Relaxed point defects in MgCdSe2 (P-4m2)

Each is one defect in a periodic cell, named by the atoms that it adds and removes. Nearby atoms may have rearranged, and its site needn't be the most stable one. Unless it was free, the lattice is the bulk crystal's, which may come from another functional.

Sc in place of one Mg atom (Cd12Mg11ScSe24, charge +1), relaxed in r2SCAN+rVV10:
48
Lattice="-4.2623 -8.5247 -5.9813 4.2623 -8.5247 5.9813 -8.5247 4.2623 5.9813" pbc="T T T"
Cd -6.443 -6.395 -2.956
Se -2.137 -12.792 -1.418
Se -6.382 -8.531 -1.423
Se -2.134 -8.531 -1.418
Se -6.39 -4.259 -1.429
Se -2.142 -4.26 -1.425
Mg -4.26 -8.53 0.012
Sc -12.782 -4.26 0.001
Mg -8.49 -4.266 0.021
Mg -4.27 -4.278 0.005
Se -0.001 -14.896 1.441
Se -4.258 -10.661 1.428
Se -0.01 -10.646 1.428
Se -8.521 -6.404 1.413
Se -4.268 -6.401 1.42
Se -0.009 -6.397 1.421
Se -0.001 -2.151 1.436
Se -8.524 -2.126 1.411
Se -4.268 -2.136 1.408
Cd -6.395 -10.597 2.954
Cd -2.136 -10.646 2.999
Cd -10.603 -6.397 3.016
Cd -6.389 -6.388 2.988
Cd -2.144 -6.398 2.983
Cd -10.602 -2.139 3.02
Cd -6.395 -2.138 2.984
Cd -2.189 -2.137 3.016
Se -6.377 -12.787 4.534
Se 2.124 -8.521 4.534
Se -2.126 -4.268 4.548
Se -6.387 -8.519 4.563
Se -2.124 -8.519 4.556
Se -6.396 -4.261 4.55
Se -6.387 -0.006 4.556
Mg -8.524 -0.036 5.95
Mg -8.519 -8.483 5.958
Mg -4.25 -8.52 5.974
Mg -0.025 -8.525 5.999
Mg -8.516 -4.261 5.974
Mg -4.262 -4.262 5.958
Mg -0.011 -4.251 5.979
Mg -4.254 -0.007 5.973
Se -4.261 -6.385 7.391
Se 0.002 -6.385 7.395
Se -4.26 -2.139 7.39
Cd -6.392 -6.44 8.928
Cd -2.135 -6.447 8.935
Cd -6.393 -2.079 8.924

Sc in place of one Mg atom (Cd12Mg11ScSe24, charge -1), loosely relaxed in r2SCAN+rVV10:
48
Lattice="-4.2623 -8.5247 -5.9813 4.2623 -8.5247 5.9813 -8.5247 4.2623 5.9813" pbc="T T T"
Cd -6.46 -6.359 -2.902
Se -2.179 -12.446 -1.621
Se -2.181 -4.608 -1.631
Se -6.34 -8.55 -1.411
Se -6.4 -4.245 -1.359
Se -2.067 -8.544 -1.089
Mg -0.136 -12.564 -0.125
Mg -4.173 -4.318 -0.066
Mg -4.156 -12.737 -0.045
Mg -8.491 -8.561 0.017
Mg -4.236 -8.523 0.108
Mg -8.521 -4.263 0.124
Mg 0.08 -8.517 0.165
Sc -12.547 -4.272 0.299
Se -0.252 -14.693 1.29
Se -0.222 -2.39 1.255
Se -8.411 -6.46 1.424
Se -4.243 -2.172 1.39
Se -8.441 -2.062 1.419
Se -4.262 -10.676 1.498
Se -4.245 -6.365 1.488
Se 0.109 -6.379 1.533
Se 0.078 -10.647 1.552
Cd -10.753 -5.657 2.488
Cd -10.772 -2.843 2.536
Cd -6.403 -10.607 3.013
Cd -2.105 -10.647 3.032
Cd -2.078 -6.393 2.988
Cd -2.169 -2.187 3.038
Cd -6.348 -2.147 2.994
Cd -6.357 -6.374 3.065
Cd 2.172 -10.788 3.186
Cd 2.19 -6.256 3.192
Se -6.321 -12.809 4.533
Se -6.397 -8.513 4.622
Se -2.085 -8.499 4.597
Se 2.262 -8.523 4.622
Se -2.112 -4.287 4.627
Se -6.36 -4.24 4.624
Se -6.364 -0.015 4.57
Mg -8.633 -0.234 5.804
Mg -4.235 -8.488 6.001
Mg 0.079 -8.529 5.995
Mg -4.237 -4.26 6.045
Se 0.005 -6.368 7.384
Se -4.295 -6.387 7.451
Se -4.273 -2.135 7.458
Cd -2.129 -6.451 8.929

Sc in place of one Mg atom (Cd12Mg11ScSe24, atomic moments summing to 0.6 μB), relaxed in r2SCAN+rVV10:
48
Lattice="-4.2623 -8.5247 -5.9813 4.2623 -8.5247 5.9813 -8.5247 4.2623 5.9813" pbc="T T T"
Cd -6.403 -6.39 -2.943
Se -2.123 -12.801 -1.385
Se -6.382 -8.53 -1.402
Se -2.119 -8.522 -1.393
Se -6.384 -4.249 -1.408
Se -2.126 -4.245 -1.391
Mg -4.265 -12.782 0.012
Mg -8.514 -8.531 0.007
Mg -4.253 -8.525 0.013
Mg -8.483 -4.264 0.035
Mg -4.262 -4.267 0.017
Se -4.242 -10.656 1.431
Se 0.012 -10.654 1.431
Se -8.512 -6.402 1.43
Se -4.252 -6.397 1.43
Se 0.01 -6.392 1.429
Se -8.514 -2.124 1.426
Se -4.251 -2.131 1.43
Se 0.025 -14.904 1.463
Se 0.025 -2.145 1.463
Cd -2.115 -10.65 3.003
Cd -6.377 -10.611 2.971
Cd -6.375 -6.392 2.999
Cd -2.122 -6.397 2.994
Cd -10.597 -2.124 3.048
Cd -6.383 -2.139 2.999
Cd -2.149 -2.138 3.031
Cd -10.598 -6.399 3.052
Se -6.339 -12.794 4.53
Se 2.104 -8.524 4.524
Se -6.384 -8.52 4.573
Se -2.116 -8.521 4.563
Se -6.388 -4.265 4.565
Se -2.12 -4.275 4.568
Se -6.385 -0.013 4.575
Mg -8.507 -8.509 5.986
Mg -4.244 -8.526 5.975
Mg -0.016 -8.525 6.005
Mg -8.506 -4.261 5.992
Mg -4.255 -4.267 5.97
Mg -8.513 -0.013 5.984
Se -4.247 -6.394 7.394
Se 0.022 -6.391 7.409
Se -4.248 -2.142 7.399
Cd -6.371 -6.438 8.949
Cd -2.117 -6.449 8.951
Cd -6.376 -2.083 8.953
Sc -4.25 -4.261 11.935

Sc in place of one Mg atom (Cd12Mg11ScSe24, charge +1), loosely relaxed in HSE06:
48
Lattice="-4.2623 -8.5247 -5.9813 4.2623 -8.5247 5.9813 -8.5247 4.2623 5.9813" pbc="T T T"
Cd -6.438 -6.397 -2.958
Se -2.136 -12.791 -1.418
Se -6.383 -8.531 -1.423
Se -2.132 -8.528 -1.417
Se -6.392 -4.26 -1.425
Se -2.136 -4.259 -1.421
Mg -4.259 -8.529 0.009
Sc -12.782 -4.261 0.002
Mg -8.496 -4.265 0.02
Mg -4.267 -4.276 0.003
Se -0.001 -14.92 1.424
Se -4.26 -10.66 1.424
Se -0.008 -10.651 1.423
Se -8.525 -6.402 1.41
Se -4.267 -6.399 1.416
Se -0.008 -6.394 1.417
Se -8.526 -2.127 1.41
Se -4.265 -2.134 1.405
Se 0 -2.129 1.419
Cd -6.396 -10.603 2.959
Cd -2.136 -10.647 2.998
Cd -10.609 -6.393 3.015
Cd -6.391 -6.389 2.986
Cd -2.144 -6.396 2.983
Cd -10.608 -2.137 3.018
Cd -6.394 -2.138 2.982
Cd -2.184 -2.137 3.012
Se -6.397 -12.788 4.552
Se -6.392 -8.52 4.565
Se -2.124 -8.519 4.559
Se 2.144 -8.521 4.552
Se -6.395 -4.262 4.553
Se -2.126 -4.267 4.551
Se -6.388 -0.005 4.558
Mg -8.523 -8.493 5.961
Mg -4.253 -8.521 5.972
Mg -0.02 -8.524 5.995
Mg -8.515 -4.261 5.977
Mg -4.261 -4.263 5.96
Mg -0.009 -4.253 5.979
Mg -8.522 -0.029 5.954
Mg -4.254 -0.007 5.974
Se -4.262 -6.387 7.39
Se 0.003 -6.388 7.394
Se -4.261 -2.139 7.39
Cd -6.392 -6.435 8.932
Cd -2.136 -6.443 8.938
Cd -6.394 -2.084 8.928

Sc in place of one Mg atom (Cd12Mg11ScSe24, atomic moments summing to 0.7 μB), relaxed in HSE06:
48
Lattice="-4.2623 -8.5247 -5.9813 4.2623 -8.5247 5.9813 -8.5247 4.2623 5.9813" pbc="T T T"
Cd -6.394 -6.374 -2.955
Cd -2.098 -6.371 -2.946
Se -2.11 -12.802 -1.393
Se -6.385 -8.52 -1.407
Se -2.111 -8.521 -1.407
Se -6.366 -4.247 -1.391
Se -2.107 -4.234 -1.391
Mg -4.249 -12.796 0.014
Mg -8.515 -8.521 0.01
Mg -4.247 -8.517 0.002
Sc -12.774 -4.266 0.007
Mg -8.499 -4.263 0.011
Mg -4.238 -4.255 0.023
Se -4.231 -10.65 1.404
Se -0.008 -10.652 1.417
Se -8.513 -6.392 1.434
Se -4.253 -6.392 1.431
Se -0.006 -6.396 1.418
Se -8.518 -2.136 1.434
Se -4.244 -2.122 1.436
Se 0.024 -14.857 1.503
Se 0.016 -2.199 1.507
Cd -2.123 -10.657 3
Cd -6.36 -10.643 2.967
Cd -10.621 -6.409 3.035
Cd -6.382 -6.399 2.999
Cd -2.122 -6.394 3.001
Cd -6.381 -2.135 2.997
Cd -2.129 -2.148 3.028
Se -6.308 -12.788 4.495
Se 2.077 -8.53 4.494
Se -6.39 -8.534 4.565
Se -2.14 -8.526 4.566
Se -6.375 -4.267 4.566
Se -2.125 -4.281 4.59
Se -6.381 -0.004 4.566
Mg -8.508 -8.52 6.003
Mg -4.262 -8.534 5.988
Mg -0.004 -8.533 5.973
Mg -8.505 -4.262 5.989
Mg -4.254 -4.268 6.001
Mg -8.503 -0.005 5.999
Se -4.249 -6.405 7.409
Se 0.032 -6.412 7.394
Se -4.254 -2.127 7.41
Cd -6.399 -6.412 8.948
Cd -2.096 -6.418 8.951
Cd -6.401 -2.105 8.955

Sc in place of one Mg atom (Cd12Mg11ScSe24, charge -1), loosely relaxed in HSE06:
48
Lattice="-4.2623 -8.5247 -5.9813 4.2623 -8.5247 5.9813 -8.5247 4.2623 5.9813" pbc="T T T"
Cd -6.459 -6.358 -2.91
Se -2.177 -12.468 -1.615
Se -2.175 -4.587 -1.631
Se -6.34 -8.552 -1.424
Se -6.392 -4.246 -1.353
Se -2.067 -8.54 -1.098
Mg -0.136 -12.581 -0.119
Mg -4.163 -4.314 -0.062
Mg -4.156 -12.74 -0.041
Mg -8.487 -8.555 0.013
Mg -4.238 -8.521 0.106
Mg -8.527 -4.26 0.11
Mg 0.075 -8.521 0.17
Sc -12.534 -4.273 0.312
Se -0.223 -2.362 1.247
Se -0.254 -14.72 1.279
Se -8.416 -6.449 1.417
Se -4.24 -2.166 1.387
Se -8.449 -2.074 1.42
Se -4.263 -10.675 1.496
Se 0.078 -10.657 1.549
Se -4.25 -6.363 1.49
Se 0.108 -6.377 1.528
Cd -10.753 -5.668 2.493
Cd -10.778 -2.829 2.538
Cd -2.104 -10.651 3.032
Cd -6.403 -10.615 3.018
Cd -2.079 -6.387 2.99
Cd -2.167 -2.187 3.028
Cd -6.348 -2.147 2.99
Cd -6.366 -6.375 3.062
Cd 2.173 -10.776 3.186
Cd 2.191 -6.271 3.191
Se -6.346 -12.809 4.544
Se -6.4 -8.515 4.624
Se -2.088 -8.501 4.593
Se -2.115 -4.28 4.628
Se -6.369 -4.239 4.622
Se -6.365 -0.015 4.57
Se 2.295 -8.526 4.661
Mg -8.631 -0.218 5.81
Mg -4.234 -8.493 6.003
Mg 0.084 -8.531 5.984
Mg -4.243 -4.26 6.049
Se 0.006 -6.377 7.379
Se -4.293 -6.389 7.455
Se -4.271 -2.129 7.457
Cd -2.125 -6.443 8.933

One interstitial Ag atom (AgCd3Mg3Se6), relaxed in r2SCAN+rVV10 with the lattice free:
13
Lattice="-0.0249 -0.0039 -6.171 -4.198 -4.2922 -0.0208 -8.6002 4.4949 -0.0333" pbc="T T T"
Se -4.239 -2.192 -4.913
Se -8.571 2.182 -4.746
Se -4.341 2.212 -4.743
Cd -6.397 -2.09 -3.262
Cd -10.719 2.194 -3.223
Cd -6.459 2.198 -3.109
Se -2.111 -0.036 -1.591
Ag -4.288 -2.187 -1.513
Se -10.605 0.013 -1.546
Se -6.425 0.075 -1.541
Mg -8.518 0.059 -0.06
Mg -4.247 0.139 -0.054
Mg -8.577 4.27 -0.057
